Relaxed point defects in CsLiUF8 (I-4)

Each is one defect in a periodic cell, named by the atoms that it adds and removes. Nearby atoms may have rearranged, and its site needn't be the most stable one. Unless it was free, the lattice is the bulk crystal's, which may come from another functional.

Mg in place of one Li atom (Cs5F40Li4MgU5, charge -1, atomic moments summing to 2 μB), relaxed in r2SCAN:
55
Lattice="7.8074 2.6025 -7.2137 -2.6025 7.8074 -7.2137 7.8074 2.6025 7.2137" pbc="T T T"
F 6.158 9.256 -11.587
Li 5.219 7.837 -10.792
U 7.821 10.394 -10.798
F 6.641 6.825 -10.025
F 3.761 8.774 -10.026
F 6.706 9.601 -9.171
F 8.913 11.214 -9.181
Cs -2.514 7.822 -7.174
Cs 2.604 7.805 -7.216
Cs 7.713 7.794 -7.169
F 4.391 3.707 -5.255
F 11.228 6.702 -5.261
F 0.683 6.761 -5.321
F 4.524 8.852 -5.317
F 9.609 8.907 -5.26
F 11.21 11.915 -5.26
F 9.513 3.874 -5.033
F 6.112 6.533 -5.022
F 6.838 3.876 -4.567
F 8.781 6.536 -4.583
F 1.614 3.781 -4.405
F 3.58 6.642 -4.401
F 1.631 8.967 -4.413
F 6.854 8.966 -4.377
F 12.056 9.01 -4.353
U 5.189 2.588 -3.634
Li 2.633 5.193 -3.63
Mg 7.807 5.215 -3.608
U 5.191 7.824 -3.578
U 10.429 7.821 -3.639
Li 7.798 10.378 -3.579
F 1.197 6.161 -2.867
F 4.009 9.457 -2.865
F 4.057 4.253 -2.839
F 11.561 6.153 -2.846
F 9.257 9.436 -2.811
F 9.132 4.231 -2.641
F 6.472 6.167 -2.631
F 6.474 3.488 -2.18
F 9.134 6.906 -2.195
F 1.123 3.386 -2
F 4.107 7.012 -1.951
F 14.508 7.033 -1.992
F 6.319 8.623 -1.962
F 4.156 1.915 -1.902
F 11.464 8.483 -1.901
Cs 10.395 5.292 -0.05
Cs 5.223 5.117 -0.042
F 8.586 4.1 1.991
F 7.021 6.321 1.999
F 6.194 4.033 2.822
F 11.368 4.004 2.864
Li 5.175 2.61 3.576
U 7.81 5.209 3.607
F 8.982 3.591 4.394

Mg in place of one Li atom (Cs5F40Li4MgU5, atomic moments summing to 1 μB), loosely relaxed in r2SCAN:
55
Lattice="7.8074 2.6025 -7.2137 -2.6025 7.8074 -7.2137 7.8074 2.6025 7.2137" pbc="T T T"
F 6.037 9.309 -11.5
U 7.794 10.446 -10.771
Li 5.263 7.833 -10.718
F 3.656 8.74 -10.104
F 6.656 6.755 -9.929
F 6.717 9.606 -9.143
F 8.902 11.172 -9.125
Cs 7.931 7.85 -7.254
Cs -2.326 7.659 -7.162
Cs 2.601 7.805 -7.185
F 0.375 7.014 -5.505
F 6.083 6.608 -5.256
F 4.496 8.881 -5.261
F 11.106 11.94 -5.296
F 4.212 3.73 -5.152
F 11.206 6.786 -5.241
F 9.651 9.036 -5.163
F 9.276 4.066 -4.952
F 6.656 3.858 -4.638
F 8.806 6.716 -4.475
F 6.885 8.945 -4.472
F 1.602 3.696 -4.398
F 3.628 6.617 -4.433
F 1.575 9.038 -4.38
F 12.082 9.043 -4.427
Mg 7.955 5.075 -3.859
U 5.131 2.563 -3.665
Li 2.661 5.142 -3.665
U 5.284 7.761 -3.663
U 10.484 7.898 -3.614
Li 7.802 10.339 -3.598
F 1.186 6.147 -3.078
F 6.582 6.08 -2.9
F 4.081 4.202 -2.756
F 11.583 6.24 -2.832
F 4.107 9.331 -2.824
F 9.306 9.476 -2.766
F 9.113 4.316 -2.556
F 6.449 3.355 -2.238
F 9.317 7.08 -2.083
F 6.458 8.503 -2.079
F 4.064 1.84 -2.007
F 1.166 3.327 -1.995
F 4.278 6.896 -2.031
F 14.54 6.923 -1.954
F 11.62 8.647 -2.013
Cs 5.421 5.066 -0.025
Cs 10.319 5.185 -0.007
F 8.525 4.035 2.022
F 7.008 6.306 2.09
F 11.332 3.982 2.8
F 6.159 4.006 2.873
Li 5.215 2.536 3.7
U 7.806 5.15 3.657
F 8.994 3.52 4.41

Mg in place of one Li atom (Cs5F40Li4MgU5, charge +1), loosely relaxed in HSE06:
55
Lattice="7.8074 2.6025 -7.2137 -2.6025 7.8074 -7.2137 7.8074 2.6025 7.2137" pbc="T T T"
F 6.168 9.337 -11.532
Li 5.24 7.79 -10.787
U 7.796 10.431 -10.756
F 3.765 8.803 -10.067
F 6.658 6.791 -9.993
F 6.774 9.581 -9.188
F 8.901 11.23 -9.218
Cs -2.496 7.79 -7.233
Cs 2.628 7.778 -7.222
Cs 7.853 7.76 -7.222
F 0.612 6.895 -5.275
F 6.056 6.607 -5.152
F 11.218 6.742 -5.227
F 4.445 8.866 -5.218
F 9.626 8.94 -5.193
F 11.193 11.931 -5.232
F 4.311 3.698 -5.144
F 9.349 3.959 -4.886
F 6.722 3.861 -4.612
F 8.816 6.607 -4.553
F 1.583 3.801 -4.398
F 3.638 6.607 -4.429
F 6.8 8.939 -4.433
F 12.03 9.019 -4.429
F 1.463 9.063 -4.393
Mg 7.911 5.107 -3.747
U 10.46 7.852 -3.653
U 5.171 2.553 -3.649
Li 2.671 5.147 -3.604
U 5.225 7.777 -3.629
Li 7.789 10.369 -3.605
F 11.594 6.246 -2.853
F 1.227 6.261 -2.925
F 4.071 4.146 -2.769
F 6.559 6.163 -2.819
F 3.993 9.296 -2.827
F 9.255 9.38 -2.811
F 9.127 4.189 -2.539
F 6.451 3.427 -2.251
F 9.266 6.949 -2.2
F 4.217 6.885 -2.063
F 6.322 8.566 -2.065
F 4.138 1.799 -2.018
F 1.142 3.361 -2.026
F 14.519 6.988 -2.029
F 11.529 8.598 -2.038
Cs 5.35 5.085 -0.017
Cs 10.373 5.298 0.01
F 8.612 4.116 2.02
F 7.005 6.316 2.055
F 6.237 4.003 2.809
F 11.413 3.976 2.807
Li 5.231 2.622 3.629
U 7.82 5.195 3.614
F 8.988 3.582 4.389

Mg in place of one Li atom (Cs5F40Li4MgU5, atomic moments summing to 1 μB), loosely relaxed in HSE06:
55
Lattice="7.8074 2.6025 -7.2137 -2.6025 7.8074 -7.2137 7.8074 2.6025 7.2137" pbc="T T T"
F 6.045 9.291 -11.498
U 7.779 10.441 -10.781
Li 5.27 7.838 -10.7
F 3.649 8.766 -10.125
F 6.637 6.708 -9.937
F 6.742 9.572 -9.12
F 8.904 11.158 -9.116
Cs 7.976 7.88 -7.279
Cs 2.574 7.831 -7.18
Cs -2.337 7.661 -7.146
F 0.396 7.059 -5.524
F 11.104 11.98 -5.297
F 6.105 6.644 -5.234
F 11.2 6.818 -5.225
F 4.495 8.847 -5.245
F 4.211 3.711 -5.149
F 9.66 9.023 -5.147
F 9.252 4.061 -4.982
F 6.633 3.882 -4.607
F 8.818 6.722 -4.456
F 6.844 8.956 -4.46
F 1.59 3.68 -4.371
F 3.696 6.591 -4.439
F 1.566 9.066 -4.365
F 12.067 9.052 -4.398
Mg 7.958 5.085 -3.873
U 5.117 2.566 -3.667
Li 2.666 5.128 -3.691
U 5.284 7.759 -3.667
U 10.488 7.906 -3.604
Li 7.807 10.347 -3.606
F 1.224 6.168 -3.135
F 6.582 6.118 -2.907
F 4.062 4.187 -2.773
F 11.605 6.288 -2.838
F 4.099 9.292 -2.847
F 9.287 9.461 -2.776
F 9.098 4.287 -2.572
F 6.404 3.356 -2.233
F 4.3 6.896 -2.065
F 9.34 7.08 -2.085
F 6.42 8.507 -2.104
F 4.072 1.845 -2.017
F 1.135 3.317 -1.982
F 14.57 6.898 -1.95
F 11.581 8.664 -2.002
Cs 5.4 5.041 -0.008
Cs 10.335 5.152 -0.025
F 8.523 4.039 2.036
F 7.012 6.271 2.097
F 11.357 3.975 2.802
F 6.18 3.988 2.896
Li 5.208 2.542 3.714
U 7.809 5.139 3.664
F 9.016 3.538 4.403

One U vacancy (Cs6F48Li6U5), relaxed in r2SCAN:
65
Lattice="7.8074 2.6025 7.2137 -5.2049 -10.4099 -14.4275 2.6025 7.8074 -7.2137" pbc="T T T"
U 0.049 -2.294 -18.214
F -1.48 -3.751 -18.105
Li -2.787 -5.175 -17.604
F -1.435 -1.342 -16.958
F 1.125 -0.877 -17.013
F 0.384 -3.237 -16.397
F -2.516 -5.899 -15.958
Cs -0.327 0.14 -14.559
F 2.355 0.521 -13.229
F -3.114 -5.569 -12.73
F 0.992 -1.629 -12.426
F 3.587 -1.628 -12.388
F -1.102 -3.827 -12.282
F -3.739 -8.724 -12.117
F 1.643 3.319 -12.057
F 0.596 0.84 -11.481
F 4.034 0.916 -11.392
F -1.045 -6.214 -11.327
U 2.341 -0.336 -11.29
Li 0.074 -2.747 -11.152
U -2.511 -4.754 -10.912
Li 5.29 2.489 -10.912
F 1.133 -4.288 -10.731
F -1.472 -3.102 -9.998
F 1.131 -1.561 -10.002
F 3.653 -1.358 -9.921
F 1.143 -6.723 -9.766
F 3.887 3.289 -9.745
F 1.302 3.661 -9.678
F 2.221 0.841 -9.583
F -1.809 -5.392 -9.032
F 2.936 -4.937 -9.01
F 3.067 5.569 -9.018
F -0.298 -0.636 -7.586
Cs 2.503 -2.408 -7.353
Cs 2.503 -7.535 -7.157
Cs 2.461 3.195 -6.993
F 5.117 3.99 -5.876
F 5.024 7.301 -5.727
F -0.118 -2.244 -5.621
F 1.64 -4.138 -4.911
F 1.72 1.237 -4.811
F 4.153 -0.64 -4.683
F 5.695 4.183 -4.374
F 6.898 6.838 -4.111
F 1.709 -1.722 -3.963
F 1.493 3.66 -3.925
U 0.166 -3.109 -3.701
Li 2.722 0.002 -3.454
Li 7.856 5.207 -3.534
F 4.008 -3.752 -3.212
F 6.373 4.444 -2.717
F 1.069 0.585 -2.588
F 3.833 -1.322 -2.358
F 3.801 1.337 -2.279
F 3.271 2.833 -1.923
F 7.109 2.867 -1.438
Cs 5.085 4.74 -0.03
Cs 5.181 -0.241 0.064
F 7.573 5.539 1.574
F 4.066 1.47 2.246
F 6.852 3.274 2.32
Li 5.225 2.526 3.516
U 7.871 4.699 3.496
F 6.424 0.883 3.718

Mg in place of one Li atom (Cs13F104Li12MgU13, charge +1), relaxed in r2SCAN:
143
Lattice="0 0 14.4275 -13.0124 -2.6025 7.2137 2.6025 -13.0124 7.2137" pbc="T T T"
F -1.838 -1.061 1.955
F -4.249 -1.223 2.82
Li -0.036 -2.648 3.645
F -3.757 -3.583 4.426
F -6.64 -1.656 4.446
F -1.513 -1.623 4.355
F -1.423 -4.363 5.149
Cs -2.596 -7.802 7.207
Cs -2.651 -2.66 7.227
Cs -12.854 -2.596 7.202
Cs -7.789 -2.65 7.226
F -0.933 -11.904 9.231
F -0.657 -6.74 9.176
F -11.224 -6.61 9.207
F -4.522 -3.722 9.215
F -9.89 -3.515 9.16
F -0.849 -1.5 9.25
F 0.914 -9.005 9.297
F -4.392 -8.946 9.251
F -5.95 -6.645 9.279
F -6.068 -1.423 9.279
F 1.501 -11.719 9.818
F -8.79 -6.55 9.915
F -1.535 -8.969 10.037
F -3.534 -6.657 10.019
F -1.646 -3.808 10.002
F -6.911 -3.737 10.007
F -3.638 -1.458 10.036
F -3.571 -11.886 10.062
F -6.794 -8.946 10.051
F -12.142 -3.648 10.187
U -0.071 -13.028 10.77
Li -2.598 -10.416 10.785
U -5.158 -7.806 10.846
U 0.075 -7.807 10.823
U -10.378 -7.739 10.767
Li -7.737 -5.244 10.834
U -5.266 -2.602 10.831
U -0.034 -2.632 10.82
U -5.203 -13.035 10.868
Li -7.767 -10.394 10.872
Li -2.622 -5.206 10.858
U -10.46 -2.584 10.937
F -9.239 -4.193 11.518
F -1.133 -11.379 11.623
F -9.239 -9.366 11.578
F -3.97 -9.413 11.643
F -1.118 -6.226 11.583
F -11.512 -6.099 11.597
F -4.077 -4.21 11.605
F -6.344 -11.406 11.686
F 1.36 -9.469 11.651
F -6.335 -6.205 11.668
F -1.174 -1.015 11.656
F 1.245 -12.187 12.19
F -9.189 -6.944 12.313
F -1.117 -13.737 12.44
F -6.266 -8.606 12.441
F -0.969 -8.641 12.427
F -11.495 -8.474 12.395
F -4.015 -6.996 12.416
F 1.192 -7.044 12.418
F -6.389 -3.442 12.397
F -1.173 -3.438 12.396
F -4.154 -1.818 12.43
F -6.327 -13.828 12.453
F -4.048 -12.266 12.45
F -9.28 -12.221 12.453
F -11.478 -3.411 12.549
Cs 0.111 -10.54 14.437
Cs -5.1 -10.404 14.427
Cs -10.427 -10.326 14.379
Cs -5.203 -5.196 14.439
Cs 0.027 -5.213 14.419
Cs -10.361 -5.333 14.471
F -6.986 -11.477 16.417
F -1.825 -11.511 16.418
F -12.251 -6.366 16.446
F -7.053 -6.342 16.438
F -1.8 -6.321 16.44
F -8.585 -9.252 16.454
F 1.828 -9.288 16.452
F -3.376 -9.216 16.47
F -8.621 -4.078 16.472
F -3.392 -4.042 16.455
F -8.895 -14.232 16.784
F -9.406 -11.594 17.101
F -4.223 -11.532 17.186
F -6.159 -9.191 17.25
F -0.962 -9.245 17.233
F -9.444 -6.383 17.244
F -4.203 -6.34 17.213
F 1.019 -6.326 17.224
F -11.441 -4.063 17.222
F -6.199 -4.067 17.226
F -0.976 -4.019 17.178
F -6.349 -14.383 17.287
F 1.002 -11.588 17.272
F -11.316 -9.26 17.255
Mg -10.31 -13.096 17.905
Li -5.164 -12.968 17.991
U -7.75 -10.361 18.013
U -2.592 -10.39 18.025
Li 0.019 -7.785 18.007
U -7.817 -5.219 18.043
U -2.582 -5.184 18.02
Li -10.413 -2.628 18.013
Li -0.007 -13.034 18.053
Li -10.393 -7.783 18.09
Li -5.14 -7.751 18.055
Li -5.242 -2.669 18.066
F -6.637 -12.016 18.796
F -1.46 -12.033 18.814
F 1.445 -8.769 18.841
F -11.881 -6.863 18.838
F -6.631 -6.834 18.828
F -1.408 -6.789 18.834
F -3.858 -14.026 18.882
F -8.92 -8.791 18.861
F -3.753 -8.778 18.866
F -8.98 -3.615 18.866
F -9.099 -13.987 19.14
F -8.974 -11.253 19.472
F -3.759 -11.203 19.579
F -1.47 -9.632 19.628
F -8.932 -6.027 19.634
F -3.705 -5.985 19.612
F -11.895 -4.472 19.619
F -6.668 -4.437 19.627
F -6.719 -14.819 19.701
F 1.502 -11.182 19.664
F -6.663 -9.661 19.66
Cs -2.717 -13.014 21.618
Cs -7.799 -12.869 21.705
Cs -7.705 -7.755 21.653
F -9.602 -8.856 23.6
F -4.437 -14.167 23.698
F -9.609 -14.107 23.664
F -5.964 -11.865 23.716
F -6.835 -14.159 24.476
F -8.785 -11.812 24.49
U -10.398 -13.003 25.274
F -9.228 -14.631 26.056

One interstitial H atom (Cs5F40HLi5U5, charge +1), loosely relaxed in r2SCAN:
56
Lattice="7.8074 2.6025 -7.2137 -2.6025 7.8074 -7.2137 7.8074 2.6025 7.2137" pbc="T T T"
F 6.21 9.161 -11.754
U 7.8 10.346 -10.895
Li 5.101 7.979 -10.751
F 3.616 8.844 -9.998
F 6.568 7.004 -9.883
F 6.581 9.588 -9.365
F 8.94 10.982 -9.257
Cs 2.607 7.969 -7.223
Cs 7.885 8.175 -7.132
H 5.253 10.339 -5.824
F 4.688 9.098 -5.423
F 0.849 6.667 -5.276
F 9.574 3.675 -5.239
F 6.039 6.771 -5.207
F 9.925 8.872 -5.173
F 11.148 11.994 -5.159
F 4.22 3.87 -5.095
F 11.533 6.545 -4.943
F 9.006 6.628 -4.436
F 3.642 6.846 -4.396
F 1.574 8.969 -4.432
F 6.973 9.026 -4.379
F 6.682 3.867 -4.342
F 1.646 3.52 -4.212
F 12.233 8.92 -4.241
Li 2.67 5.24 -3.776
Li 7.907 5.233 -3.666
U 5.073 2.675 -3.587
U 5.312 7.895 -3.61
U 10.553 7.778 -3.501
Li 7.939 10.473 -3.518
F 4.033 9.473 -3.016
F 1.089 6.015 -2.931
F 9.316 4.19 -2.848
F 6.53 6.339 -2.821
F 9.322 9.387 -2.804
F 3.927 4.263 -2.693
F 11.697 6.205 -2.551
F 3.836 1.765 -2.136
F 6.17 3.377 -1.956
F 9.328 6.984 -2.005
F 4.245 7.124 -1.995
F 6.342 8.804 -2.03
F 11.576 8.633 -1.888
F 14.435 7.161 -1.806
F 1.023 3.349 -1.717
Cs 10.39 5.089 -0.018
Cs 15.517 5.177 0.055
Cs 5.252 5.278 0.067
F 8.253 3.374 1.06
F 7.16 6.333 2.124
F 11.364 4.05 2.685
F 6.387 4.083 2.931
Li 5.043 2.695 3.456
U 7.702 5.402 3.878
F 8.854 3.668 3.977

One interstitial H atom (Cs5F40HLi5U5, atomic moments summing to 1 μB), loosely relaxed in r2SCAN:
56
Lattice="7.8074 2.6025 -7.2137 -2.6025 7.8074 -7.2137 7.8074 2.6025 7.2137" pbc="T T T"
F 6.21 9.214 -11.744
U 7.793 10.398 -10.886
Li 5.14 7.966 -10.793
F 3.636 8.8 -10.022
F 6.512 7.05 -9.856
F 6.559 9.672 -9.359
F 8.884 11.047 -9.207
Cs 2.631 7.95 -7.222
Cs 7.787 8.202 -7.135
H 5.226 10.218 -5.904
F 4.614 9.066 -5.392
F 9.619 3.704 -5.277
F 0.848 6.72 -5.272
F 6.033 6.779 -5.203
F 9.895 8.858 -5.214
F 11.192 11.971 -5.181
F 4.287 3.819 -5.143
F 11.499 6.563 -4.99
F 8.98 6.627 -4.454
F 1.602 9.002 -4.384
F 6.948 9.042 -4.37
F 6.723 3.836 -4.332
F 3.624 6.793 -4.309
F 12.194 8.934 -4.263
F 1.69 3.62 -4.162
Li 2.654 5.231 -3.7
Li 7.867 5.26 -3.683
U 5.107 2.638 -3.605
U 5.313 7.88 -3.56
U 10.534 7.776 -3.532
Li 7.9 10.476 -3.523
F 4.047 9.479 -2.955
F 9.294 4.256 -2.889
F 1.078 6.092 -2.901
F 6.515 6.273 -2.806
F 9.325 9.402 -2.843
F 3.998 4.258 -2.726
F 11.653 6.184 -2.598
F 3.861 1.755 -2.143
F 9.302 7.007 -2.021
F 6.41 8.761 -1.986
F 6.194 3.314 -1.948
F 4.267 7.153 -1.885
F 11.55 8.604 -1.896
F 14.383 7.128 -1.77
F 1.006 3.375 -1.609
Cs 10.259 5.151 0.037
Cs 15.547 5.188 0.009
Cs 5.361 5.266 0.101
F 8.27 3.176 0.856
F 7.204 6.319 2.057
F 11.401 4.018 2.668
F 6.373 4.068 2.893
Li 5.146 2.732 3.474
U 7.697 5.421 3.935
F 8.897 3.677 3.951

One interstitial H atom (Cs5F40HLi5U5, charge +1), loosely relaxed in HSE06:
56
Lattice="7.8074 2.6025 -7.2137 -2.6025 7.8074 -7.2137 7.8074 2.6025 7.2137" pbc="T T T"
F 6.229 9.152 -11.735
U 7.799 10.347 -10.895
Li 5.102 7.978 -10.759
F 3.63 8.861 -10.014
F 6.553 6.984 -9.88
F 6.602 9.598 -9.364
F 8.902 10.982 -9.247
Cs 2.615 7.966 -7.229
Cs 12.922 12.967 -7.15
Cs 7.896 8.191 -7.129
H 5.248 10.332 -5.87
F 4.66 9.081 -5.394
F 9.588 3.643 -5.254
F 0.851 6.696 -5.271
F 6.043 6.808 -5.206
F 9.931 8.842 -5.186
F 11.151 12.022 -5.157
F 4.23 3.842 -5.094
F 11.535 6.573 -4.949
F 9.027 6.617 -4.433
F 3.67 6.825 -4.378
F 1.56 8.979 -4.403
F 6.942 9.048 -4.372
F 6.667 3.875 -4.315
F 1.614 3.543 -4.181
F 12.205 8.931 -4.232
Li 2.675 5.249 -3.754
Li 7.9 5.242 -3.667
U 5.081 2.669 -3.585
U 5.312 7.899 -3.606
U 10.547 7.776 -3.507
Li 7.943 10.476 -3.528
F 4.03 9.451 -3.004
F 9.301 4.178 -2.883
F 1.095 6.042 -2.939
F 6.533 6.362 -2.84
F 9.313 9.366 -2.84
F 3.931 4.25 -2.711
F 11.698 6.217 -2.575
F 3.86 1.772 -2.138
F 9.346 6.984 -2.017
F 4.267 7.129 -1.992
F 6.326 8.803 -2.033
F 6.147 3.367 -1.948
F 11.545 8.622 -1.897
F 14.442 7.151 -1.794
F 0.998 3.349 -1.692
Cs 10.397 5.099 -0.024
Cs 5.252 5.285 0.059
F 8.245 3.346 0.991
F 7.156 6.296 2.146
F 11.387 4.047 2.693
F 6.416 4.069 2.951
Li 5.059 2.694 3.463
U 7.694 5.397 3.907
F 8.867 3.703 3.968

One interstitial H atom (Cs5F40HLi5U5, atomic moments summing to 1 μB), loosely relaxed in HSE06:
56
Lattice="7.8074 2.6025 -7.2137 -2.6025 7.8074 -7.2137 7.8074 2.6025 7.2137" pbc="T T T"
F 6.265 9.344 -11.684
Li 5.114 8.004 -10.915
U 7.841 10.472 -10.77
F 6.554 7.011 -10.167
F 3.644 8.83 -10.079
F 6.648 9.648 -9.294
F 8.814 11.269 -9.112
Cs 7.849 2.84 -7.19
Cs 2.539 7.988 -7.211
Cs 7.781 8.03 -7.137
H 5.263 10.07 -5.907
F 4.363 3.737 -5.283
F 9.778 3.771 -5.201
F 4.577 8.985 -5.231
F 9.715 8.971 -5.155
F 11.331 12.01 -5.217
F 0.911 6.725 -5.072
F 6.008 6.708 -5.061
F 11.287 6.703 -5.087
F 6.749 3.914 -4.432
F 8.879 6.693 -4.415
F 3.642 6.79 -4.267
F 6.895 8.936 -4.29
F 12.091 8.99 -4.35
F 1.669 9.034 -4.247
F 1.663 3.754 -3.981
U 5.172 2.678 -3.698
Li 7.962 10.468 -3.685
Li 7.839 5.293 -3.644
U 10.465 7.845 -3.557
Li 2.598 5.318 -3.537
U 5.288 7.831 -3.469
F 4.121 4.329 -2.886
F 9.201 4.24 -2.848
F 4.086 9.42 -2.81
F 9.255 9.448 -2.792
F 1.201 6.288 -2.676
F 6.493 6.27 -2.694
F 11.577 6.274 -2.694
F 3.934 1.898 -2.206
F 6.286 3.342 -2.072
F 14.259 6.992 -1.96
F 9.281 7.075 -2.023
F 11.504 8.679 -1.963
F 4.215 7.05 -1.881
F 6.339 8.688 -1.905
F 0.835 3.116 -1.557
Cs 5.324 5.112 0.085
Cs 10.078 5.25 0.12
F 8.358 2.885 0.741
F 7.493 5.926 1.778
F 11.505 4.012 2.611
F 6.306 3.958 2.778
Li 5.233 2.728 3.697
F 8.96 3.625 3.785
U 7.69 5.305 3.828

One interstitial H atom (Cs5F40HLi5U5, charge -1), relaxed in HSE06:
56
Lattice="7.8074 2.6025 -7.2137 -2.6025 7.8074 -7.2137 7.8074 2.6025 7.2137" pbc="T T T"
F 6.196 9.214 -11.613
Li 5.189 7.809 -10.814
U 7.805 10.403 -10.842
F 6.632 6.801 -10.043
F 3.778 8.81 -10.008
F 8.917 11.185 -9.253
F 6.7 9.624 -9.227
Cs 2.599 7.801 -7.216
Cs 7.849 7.867 -7.212
H 10.42 10.467 -7.226
Cs 12.948 12.941 -7.21
F 4.412 3.703 -5.203
F 9.611 3.681 -5.241
F 0.784 6.685 -5.223
F 5.996 6.722 -5.237
F 11.207 6.695 -5.195
F 4.424 8.922 -5.233
F 9.647 8.897 -5.198
F 11.174 11.904 -5.181
F 1.587 3.779 -4.389
F 6.801 3.777 -4.379
F 3.603 6.63 -4.41
F 8.813 6.629 -4.372
F 1.595 8.988 -4.426
F 6.816 9 -4.403
F 12.024 8.987 -4.386
U 5.195 2.601 -3.585
Li 2.604 5.221 -3.61
Li 7.802 5.202 -3.606
U 5.204 7.816 -3.627
U 10.418 7.808 -3.589
Li 7.81 10.408 -3.597
F 4.01 4.216 -2.818
F 9.235 4.203 -2.837
F 1.176 6.196 -2.829
F 6.378 6.211 -2.833
F 11.6 6.196 -2.809
F 4.025 9.425 -2.841
F 9.238 9.415 -2.814
F 4.082 1.821 -1.983
F 1.097 3.389 -2.009
F 6.286 3.398 -1.975
F 4.1 7.049 -2.025
F 9.331 7.03 -1.97
F 14.527 7.037 -1.996
F 6.311 8.604 -2.017
F 11.535 8.595 -1.994
Cs 10.469 5.146 -0.005
Cs 5.135 5.258 -0.006
F 8.584 4.11 2.008
F 7.023 6.297 2.006
F 6.214 4.034 2.839
F 11.394 4.025 2.837
Li 5.18 2.582 3.603
U 7.807 5.208 3.609
F 8.981 3.615 4.387

One F vacancy (Cs5F39Li5U5, charge +1), loosely relaxed in r2SCAN:
54
Lattice="7.8074 2.6025 -7.2137 -2.6025 7.8074 -7.2137 7.8074 2.6025 7.2137" pbc="T T T"
F 6.19 9.15 -11.694
U 7.791 10.344 -10.88
Li 5.03 7.934 -10.822
F 6.516 6.967 -9.936
F 3.648 8.821 -9.924
F 6.611 9.627 -9.303
F 8.95 11.015 -9.263
Cs 2.587 7.851 -7.226
Cs 7.866 8.039 -7.15
Cs 12.937 12.893 -7.18
F 9.596 3.628 -5.267
F 0.821 6.619 -5.239
F 6.037 6.754 -5.206
F 9.809 8.91 -5.169
F 4.409 9.024 -5.201
F 4.292 3.767 -5.132
F 11.353 6.589 -5.109
F 11.21 11.882 -5.098
F 6.854 9.067 -4.527
F 8.894 6.638 -4.419
F 3.638 6.702 -4.404
F 1.586 8.936 -4.438
F 1.591 3.571 -4.258
F 6.711 3.796 -4.344
F 12.175 8.9 -4.344
Li 2.65 5.261 -3.69
U 5.1 2.617 -3.575
Li 7.818 5.23 -3.631
U 10.507 7.744 -3.562
U 5.255 7.896 -3.637
Li 7.934 10.35 -3.616
F 9.3 4.204 -2.88
F 1.072 6.019 -2.879
F 6.438 6.32 -2.8
F 9.286 9.326 -2.788
F 4.059 9.492 -2.81
F 3.915 4.207 -2.731
F 11.733 6.167 -2.726
F 3.865 1.735 -2.123
F 6.42 8.798 -2.134
F 6.179 3.388 -1.958
F 9.388 6.918 -2
F 4.157 7.126 -2.021
F 11.59 8.586 -1.977
F 14.414 7.09 -1.89
F 0.99 3.285 -1.756
Cs 10.508 5.091 -0.052
Cs 5.119 5.298 -0.009
F 7.109 6.283 2.059
F 11.39 3.995 2.688
F 6.434 4.016 2.815
Li 5.216 2.543 3.495
F 8.87 3.705 3.797
U 7.675 5.382 3.828

One F vacancy (Cs5F39Li5U5, atomic moments summing to 1 μB), loosely relaxed in r2SCAN:
54
Lattice="7.8074 2.6025 -7.2137 -2.6025 7.8074 -7.2137 7.8074 2.6025 7.2137" pbc="T T T"
F 6.296 9.292 -11.781
U 7.888 10.389 -10.81
Li 5.377 8.036 -10.702
F 6.698 6.82 -10.04
F 3.822 8.886 -9.965
F 6.631 9.438 -9.378
F 8.845 11.146 -9.104
Cs 7.856 2.725 -7.219
Cs 7.817 7.833 -7.22
Cs 2.623 7.891 -7.197
F 4.434 3.69 -5.264
F 10.888 6.768 -5.329
F 9.813 3.775 -5.183
F 4.518 8.873 -5.194
F 9.542 8.972 -5.181
F 11.254 11.869 -5.168
F 0.936 6.659 -5.147
F 6.239 6.64 -5.005
F 6.827 3.791 -4.491
F 1.609 3.802 -4.425
F 3.741 6.59 -4.449
F 1.758 8.926 -4.262
F 6.862 8.989 -4.338
F 12.133 9.08 -4.066
Li 2.624 5.244 -3.678
U 5.223 2.632 -3.641
U 10.445 7.897 -3.592
Li 7.85 10.415 -3.585
U 5.258 7.803 -3.543
F 8.765 6.674 -3.295
Li 7.6 4.993 -3.234
F 4.059 4.25 -2.875
F 11.575 6.137 -2.911
F 9.203 4.082 -2.773
F 1.228 6.184 -2.751
F 4.138 9.474 -2.798
F 9.22 9.483 -2.683
F 6.254 6.157 -2.581
F 6.416 3.537 -2.11
F 14.43 6.984 -2.131
F 4.142 1.92 -1.991
F 1.109 3.32 -2.025
F 3.987 7.1 -2.026
F 6.372 8.577 -1.935
F 10.961 8.108 -1.488
Cs 10.347 5.475 -0.124
Cs 5.047 5.187 0.013
F 8.635 4.125 1.935
F 7.009 6.329 1.959
F 6.206 4.02 2.688
F 11.429 4.041 2.832
U 7.812 5.201 3.541
Li 5.299 2.656 3.675
F 8.961 3.574 4.339
